Relaxed crystal structures

Cd2ZnTe2Se (Cmc21), relaxed in HSE06:
{"group": "Cmc2_1", "cell": {"a": 13.392, "b": 7.658, "c": 7.216}, "sites": [["Cd", "8b", 0.1571, 0.1767, 0], ["Zn", "4a", 0, 0.3555, 0.4778], ["Te", "8b", 0.1568, 0.1792, 0.6076], ["Se", "4a", 0, 0.3537, 0.1307]]}

Cd2ZnTe2Se (Imm2), relaxed in HSE06:
{"group": "Imm2", "cell": {"a": 13.39, "b": 4.416, "c": 6.275}, "sites": [["Zn", "2a", 0, 0, 0], ["Cd", "4c", 0.344, 0, 0.9689], ["Se", "2b", 0, 0.5, 0.2058], ["Te", "4c", 0.341, 0.5, 0.2473]]}

Mg2CdZn2S5 (I-4m2), relaxed in HSE06:
{"group": "I-4m2", "cell": {"a": 3.961, "c": 28.165}, "sites": [["Mg", "4e", 0, 0, 0.3936], ["Cd", "2a", 0, 0, 0], ["Zn", "4e", 0, 0, 0.2037], ["S", "2c", 0, 0.5, 0.25], ["S", "4f", 0, 0.5, 0.0559], ["S", "4f", 0, 0.5, 0.6573]]}

Mg2CdZn2S5 (Cmc21), relaxed in HSE06:
{"group": "Cmc2_1", "cell": {"a": 19.811, "b": 6.909, "c": 6.453}, "sites": [["Cd", "4a", 0, 0.3269, 0.494], ["Mg", "8b", 0.2006, 0.3325, 0.4929], ["Zn", "8b", 0.3997, 0.3374, 0.494], ["S", "4a", 0, 0.3177, 0.8885], ["S", "8b", 0.1964, 0.3309, 0.8736], ["S", "8b", 0.3963, 0.3468, 0.859]]}
